Relaxed structures from a DFT study of the reaction Ga(CH3)3(g) → Ga(CH3)2* + CH3* (dissociative adsorption) at the two atoms of one dimer (bare Ge and bare Ge) on otherwise H-covered Ge(001)-2×1

They can include metastable forms and reference structures, such as a clean host or a free molecule. Learned potentials proposed many of the starting structures, and made any amorphous part.

A slab (C3GaGe112H55), relaxed in r2SCAN+rVV10 with the first 64 atoms held:
171
Lattice="16.001 0 0 0 16.001 0 0 0 27.5" pbc="T T F"
H 2 0.829 6
H 6 0.829 6
H 10.001 0.829 6
H 14.001 0.829 6
H 2 3.171 6
H 6 3.171 6
H 10.001 3.171 6
H 14.001 3.171 6
H 2 4.829 6
H 6 4.829 6
H 10.001 4.829 6
H 14.001 4.829 6
H 2 7.171 6
H 6 7.171 6
H 10.001 7.171 6
H 14.001 7.171 6
H 2 8.83 6
H 6 8.83 6
H 10.001 8.83 6
H 14.001 8.83 6
H 2 11.172 6
H 6 11.172 6
H 10.001 11.172 6
H 14.001 11.172 6
H 2 12.83 6
H 6 12.83 6
H 10.001 12.83 6
H 14.001 12.83 6
H 2 15.172 6
H 6 15.172 6
H 10.001 15.172 6
H 14.001 15.172 6
Ge 2 2 7
Ge 6 2 7
Ge 10.001 2 7
Ge 14.001 2 7
Ge 2 6 7
Ge 6 6 7
Ge 10.001 6 7
Ge 14.001 6 7
Ge 2 10.001 7
Ge 6 10.001 7
Ge 10.001 10.001 7
Ge 14.001 10.001 7
Ge 2 14.001 7
Ge 6 14.001 7
Ge 10.001 14.001 7
Ge 14.001 14.001 7
Ge 0 2 8.414
Ge 4 2 8.414
Ge 8.001 2 8.414
Ge 12.001 2 8.414
Ge 0 6 8.414
Ge 4 6 8.414
Ge 8.001 6 8.414
Ge 12.001 6 8.414
Ge 0 10.001 8.414
Ge 4 10.001 8.414
Ge 8.001 10.001 8.414
Ge 12.001 10.001 8.414
Ge 0 14.001 8.414
Ge 4 14.001 8.414
Ge 8.001 14.001 8.414
Ge 12.001 14.001 8.414
Ge 4.03 0 9.823
Ge 7.969 0 9.822
Ge 12.037 0 9.822
Ge 15.972 0 9.821
Ge 4.025 3.999 9.82
Ge 7.966 4 9.82
Ge 12.033 4.004 9.827
Ge 15.966 4.001 9.823
Ge 4.027 8 9.821
Ge 7.973 8.001 9.821
Ge 12.047 8 9.824
Ge 15.969 8.001 9.823
Ge 4.025 12.001 9.82
Ge 7.966 12.001 9.821
Ge 12.033 11.997 9.828
Ge 15.966 12 9.823
Ge 10.003 0 11.143
Ge 1.996 4 11.149
Ge 10.009 8 11.142
Ge 1.996 12.001 11.149
Ge 2 0 11.151
Ge 9.993 3.998 11.151
Ge 1.999 8.001 11.152
Ge 9.992 12.003 11.152
Ge 6.001 0 11.319
Ge 14.006 0 11.32
Ge 5.996 3.991 11.312
Ge 14.002 4.006 11.329
Ge 6.001 8 11.31
Ge 14.01 8 11.335
Ge 5.996 12.01 11.312
Ge 14.002 11.995 11.329
Ge 1.999 2.001 12.513
Ge 10.005 1.996 12.51
Ge 1.997 5.999 12.513
Ge 10.044 6.011 12.52
Ge 1.997 10.002 12.513
Ge 10.045 9.989 12.521
Ge 1.999 14 12.513
Ge 10.005 14.005 12.51
Ge 5.998 1.998 12.783
Ge 14.006 1.999 12.781
Ge 5.981 5.998 12.763
Ge 14.002 6.002 12.803
Ge 5.981 10.003 12.762
Ge 14.002 9.999 12.802
Ge 5.998 14.003 12.783
Ge 14.006 14.002 12.781
Ge 0.12 2.004 14.076
Ge 3.881 2 14.072
Ge 8.12 1.995 14.065
Ge 11.889 2.002 14.066
Ge 0.125 6.004 14.083
Ge 3.88 5.996 14.07
Ge 8.089 5.954 14.066
Ge 11.898 6.065 14.119
Ge 11.899 9.936 14.12
Ge 0.125 9.998 14.083
Ge 3.88 10.005 14.07
Ge 8.088 10.049 14.068
Ge 0.12 13.997 14.077
Ge 3.881 14.001 14.072
Ge 8.12 14.007 14.065
Ge 11.889 13.999 14.066
Ge 9.038 8.002 14.966
Ge 0.752 0 15.333
Ge 3.247 0 15.333
Ge 8.761 0 15.333
Ge 11.257 0 15.328
Ge 0.752 4.002 15.344
Ge 3.248 3.998 15.335
Ge 8.794 3.98 15.332
Ge 11.285 4.015 15.321
Ge 0.769 8.001 15.344
Ge 3.261 8.001 15.326
Ge 0.752 11.999 15.344
Ge 3.248 12.003 15.335
Ge 8.795 12.022 15.332
Ge 11.286 11.986 15.321
Ge 11.445 8.001 15.623
H 14.166 6.209 16.533
H 14.167 9.792 16.538
H 0.219 -0.001 16.776
H 3.787 0.001 16.774
H 8.222 0 16.774
H 11.789 0.001 16.771
H 0.221 3.998 16.785
H 3.796 4.002 16.772
H 8.226 4.011 16.76
H 11.766 3.962 16.778
H 0.266 8 16.791
H 3.81 8.001 16.763
H 0.221 12.002 16.785
H 3.796 12 16.772
H 8.226 11.989 16.76
H 11.767 12.041 16.778
C 13.846 6.313 17.574
C 13.844 9.686 17.579
H 13.263 5.43 17.84
H 13.259 10.568 17.844
Ga 12.841 7.999 17.906
H 14.752 6.316 18.189
H 14.749 9.684 18.195
H 10.808 7.112 19.237
H 10.811 8.883 19.243
C 11.445 7.996 19.303
H 11.914 7.992 20.291

A slab (C3GaGe112H55), relaxed in r2SCAN+rVV10 with the first 64 atoms held:
171
Lattice="16.001 0 0 0 16.001 0 0 0 27.5" pbc="T T F"
H 2 0.829 6
H 6 0.829 6
H 10.001 0.829 6
H 14.001 0.829 6
H 2 3.171 6
H 6 3.171 6
H 10.001 3.171 6
H 14.001 3.171 6
H 2 4.829 6
H 6 4.829 6
H 10.001 4.829 6
H 14.001 4.829 6
H 2 7.171 6
H 6 7.171 6
H 10.001 7.171 6
H 14.001 7.171 6
H 2 8.83 6
H 6 8.83 6
H 10.001 8.83 6
H 14.001 8.83 6
H 2 11.172 6
H 6 11.172 6
H 10.001 11.172 6
H 14.001 11.172 6
H 2 12.83 6
H 6 12.83 6
H 10.001 12.83 6
H 14.001 12.83 6
H 2 15.172 6
H 6 15.172 6
H 10.001 15.172 6
H 14.001 15.172 6
Ge 2 2 7
Ge 6 2 7
Ge 10.001 2 7
Ge 14.001 2 7
Ge 2 6 7
Ge 6 6 7
Ge 10.001 6 7
Ge 14.001 6 7
Ge 2 10.001 7
Ge 6 10.001 7
Ge 10.001 10.001 7
Ge 14.001 10.001 7
Ge 2 14.001 7
Ge 6 14.001 7
Ge 10.001 14.001 7
Ge 14.001 14.001 7
Ge 0 2 8.414
Ge 4 2 8.414
Ge 8.001 2 8.414
Ge 12.001 2 8.414
Ge 0 6 8.414
Ge 4 6 8.414
Ge 8.001 6 8.414
Ge 12.001 6 8.414
Ge 0 10.001 8.414
Ge 4 10.001 8.414
Ge 8.001 10.001 8.414
Ge 12.001 10.001 8.414
Ge 0 14.001 8.414
Ge 4 14.001 8.414
Ge 8.001 14.001 8.414
Ge 12.001 14.001 8.414
Ge 4.032 0 9.824
Ge 7.97 0 9.822
Ge 12.036 0 9.822
Ge 15.972 0 9.821
Ge 4.024 4 9.821
Ge 7.965 4 9.82
Ge 12.032 4.003 9.827
Ge 15.966 4.001 9.823
Ge 4.028 8 9.821
Ge 7.973 8 9.822
Ge 12.045 8 9.823
Ge 15.969 8 9.822
Ge 4.026 12.002 9.819
Ge 7.967 12.001 9.821
Ge 12.032 11.997 9.827
Ge 15.967 12.001 9.822
Ge 10.009 7.997 11.145
Ge 1.998 12.004 11.147
Ge 10.003 15.999 11.144
Ge 2.001 0.002 11.15
Ge 1.995 4.002 11.151
Ge 9.991 3.995 11.151
Ge 1.999 8 11.151
Ge 9.992 12.002 11.154
Ge 6.002 0 11.322
Ge 14.006 0.001 11.319
Ge 5.995 3.991 11.313
Ge 14.002 4.005 11.328
Ge 6.002 8 11.312
Ge 14.01 7.998 11.331
Ge 5.996 12.011 11.312
Ge 14.003 11.998 11.325
Ge 1.998 2.002 12.514
Ge 10.004 1.994 12.51
Ge 1.993 6.001 12.517
Ge 10.04 6.007 12.522
Ge 2.002 10.004 12.508
Ge 10.044 9.986 12.524
Ge 2.001 14.003 12.512
Ge 10.007 14.003 12.513
Ge 5.999 1.999 12.786
Ge 14.005 2 12.781
Ge 5.98 5.996 12.765
Ge 13.998 6 12.8
Ge 5.983 10.006 12.762
Ge 14.004 10.001 12.79
Ge 6.002 14.002 12.787
Ge 14.006 14.003 12.779
Ge 0.119 2.005 14.077
Ge 3.88 2.002 14.074
Ge 8.122 1.996 14.068
Ge 11.887 2.004 14.065
Ge 8.086 5.949 14.071
Ge 0.117 6.005 14.087
Ge 3.877 5.997 14.072
Ge 11.898 6.063 14.118
Ge 11.909 9.94 14.114
Ge 0.125 10.002 14.069
Ge 3.881 10.006 14.069
Ge 8.087 10.048 14.072
Ge 0.12 14.002 14.073
Ge 3.882 14.003 14.073
Ge 8.126 14.003 14.072
Ge 11.891 14 14.069
Ge 9.039 7.999 14.957
Ge 0.752 0.002 15.334
Ge 3.247 0.002 15.334
Ge 8.763 0.001 15.336
Ge 11.259 0.002 15.33
Ge 0.749 4.004 15.346
Ge 3.246 4 15.338
Ge 8.793 3.978 15.341
Ge 11.285 4.014 15.326
Ge 0.767 8.009 15.336
Ge 3.26 8.004 15.327
Ge 0.753 12.001 15.333
Ge 3.249 12.004 15.334
Ge 8.805 12.018 15.34
Ge 11.299 11.984 15.326
Ge 11.447 8.006 15.608
H 0.218 -0.002 16.776
H 3.786 0.002 16.775
H 8.225 0.001 16.777
H 11.793 0.004 16.772
H 0.216 3.999 16.787
H 3.793 4.003 16.775
H 8.221 4.006 16.766
H 11.779 3.955 16.779
H 0.263 8.032 16.785
H 3.802 8.006 16.766
H 0.219 11.998 16.775
H 3.79 12 16.773
H 8.237 11.985 16.769
H 11.802 12.018 16.777
H 13.462 5.677 17.212
H 14.42 7.089 17.68
H 10.072 5.724 17.916
C 13.568 6.467 17.959
Ga 11.917 7.555 18.169
H 9.352 7.254 18.45
H 12.961 9.915 18.399
C 10.218 6.596 18.559
H 11.22 9.998 18.711
H 13.807 5.985 18.911
C 12.12 9.398 18.866
H 10.228 6.236 19.593
H 12.31 9.363 19.943

A slab (C3GaGe112H55), relaxed in r2SCAN+rVV10 with the first 64 atoms held:
171
Lattice="16.001 0 0 0 16.001 0 0 0 27.5" pbc="T T F"
H 2 0.829 6
H 6 0.829 6
H 10.001 0.829 6
H 14.001 0.829 6
H 2 3.171 6
H 6 3.171 6
H 10.001 3.171 6
H 14.001 3.171 6
H 2 4.829 6
H 6 4.829 6
H 10.001 4.829 6
H 14.001 4.829 6
H 2 7.171 6
H 6 7.171 6
H 10.001 7.171 6
H 14.001 7.171 6
H 2 8.83 6
H 6 8.83 6
H 10.001 8.83 6
H 14.001 8.83 6
H 2 11.172 6
H 6 11.172 6
H 10.001 11.172 6
H 14.001 11.172 6
H 2 12.83 6
H 6 12.83 6
H 10.001 12.83 6
H 14.001 12.83 6
H 2 15.172 6
H 6 15.172 6
H 10.001 15.172 6
H 14.001 15.172 6
Ge 2 2 7
Ge 6 2 7
Ge 10.001 2 7
Ge 14.001 2 7
Ge 2 6 7
Ge 6 6 7
Ge 10.001 6 7
Ge 14.001 6 7
Ge 2 10.001 7
Ge 6 10.001 7
Ge 10.001 10.001 7
Ge 14.001 10.001 7
Ge 2 14.001 7
Ge 6 14.001 7
Ge 10.001 14.001 7
Ge 14.001 14.001 7
Ge 0 2 8.414
Ge 4 2 8.414
Ge 8.001 2 8.414
Ge 12.001 2 8.414
Ge 0 6 8.414
Ge 4 6 8.414
Ge 8.001 6 8.414
Ge 12.001 6 8.414
Ge 0 10.001 8.414
Ge 4 10.001 8.414
Ge 8.001 10.001 8.414
Ge 12.001 10.001 8.414
Ge 0 14.001 8.414
Ge 4 14.001 8.414
Ge 8.001 14.001 8.414
Ge 12.001 14.001 8.414
Ge 4.033 0 9.824
Ge 7.97 0 9.822
Ge 12.036 0 9.821
Ge 15.973 0 9.82
Ge 4.025 3.999 9.82
Ge 7.965 4.001 9.821
Ge 12.031 4.003 9.826
Ge 15.966 4.001 9.822
Ge 4.029 8 9.822
Ge 7.973 8.001 9.823
Ge 12.044 8 9.823
Ge 15.969 8.001 9.822
Ge 4.025 12.002 9.82
Ge 7.965 12 9.822
Ge 12.03 11.997 9.828
Ge 15.966 12.001 9.822
Ge 2.001 0.001 11.149
Ge 10.003 0 11.143
Ge 1.997 4 11.149
Ge 10.009 8 11.147
Ge 1.996 12.002 11.149
Ge 9.993 3.997 11.152
Ge 1.999 8 11.15
Ge 9.991 12.002 11.155
Ge 6.003 0 11.323
Ge 14.007 0.001 11.317
Ge 5.995 3.991 11.314
Ge 14.002 4.004 11.325
Ge 6.003 8 11.315
Ge 14.009 8 11.329
Ge 5.994 12.011 11.314
Ge 14.002 11.998 11.324
Ge 2.001 2.001 12.513
Ge 10.006 1.996 12.51
Ge 1.998 6 12.512
Ge 10.041 6.008 12.523
Ge 1.998 10.001 12.511
Ge 10.043 9.988 12.529
Ge 2.001 14.001 12.512
Ge 10.005 14.006 12.51
Ge 6.002 2 12.787
Ge 14.005 1.999 12.778
Ge 5.981 5.996 12.768
Ge 13.997 6 12.794
Ge 5.98 10.006 12.767
Ge 14 10.002 12.791
Ge 6.002 14.002 12.788
Ge 14.005 14.004 12.777
Ge 0.119 2.002 14.073
Ge 3.882 2 14.073
Ge 8.127 1.999 14.069
Ge 11.891 2.005 14.066
Ge 8.088 5.949 14.073
Ge 0.118 6.002 14.073
Ge 3.876 5.999 14.075
Ge 11.901 6.067 14.118
Ge 11.908 9.94 14.12
Ge 0.12 9.999 14.072
Ge 3.876 10.003 14.075
Ge 8.084 10.054 14.077
Ge 0.119 14.001 14.072
Ge 3.882 14.002 14.073
Ge 8.126 14.005 14.072
Ge 11.89 14.001 14.063
Ge 9.04 8.001 14.953
Ge 0.752 0.001 15.333
Ge 3.248 0.001 15.334
Ge 8.765 0.002 15.335
Ge 11.26 0.001 15.327
Ge 0.75 4.002 15.336
Ge 3.246 3.998 15.336
Ge 8.799 3.979 15.346
Ge 11.294 4.017 15.325
Ge 0.751 8 15.337
Ge 3.247 8.001 15.334
Ge 0.751 12 15.333
Ge 3.246 12.004 15.335
Ge 8.806 12.023 15.345
Ge 11.3 11.99 15.324
Ge 11.449 8.006 15.618
H 0.217 -0.001 16.775
H 3.785 0.001 16.775
H 8.228 0.002 16.776
H 11.796 0 16.769
H 0.215 4.001 16.777
H 3.787 4.002 16.776
H 8.221 4.001 16.768
H 11.81 3.973 16.772
H 0.218 7.998 16.778
H 3.787 8.002 16.773
H 0.217 12 16.775
H 3.787 12.002 16.775
H 8.238 11.994 16.772
H 11.81 12.044 16.771
H 10.097 5.581 17.85
H 8.94 6.919 17.948
H 13.422 6.255 18.09
H 10.082 10.083 18.105
Ga 11.365 7.826 18.274
C 9.869 6.516 18.365
H 13.949 7.919 18.383
C 13.197 7.171 18.64
H 11.746 10.376 18.628
C 10.896 9.7 18.727
H 9.669 6.268 19.412
H 13.303 6.948 19.706
H 10.555 9.741 19.766
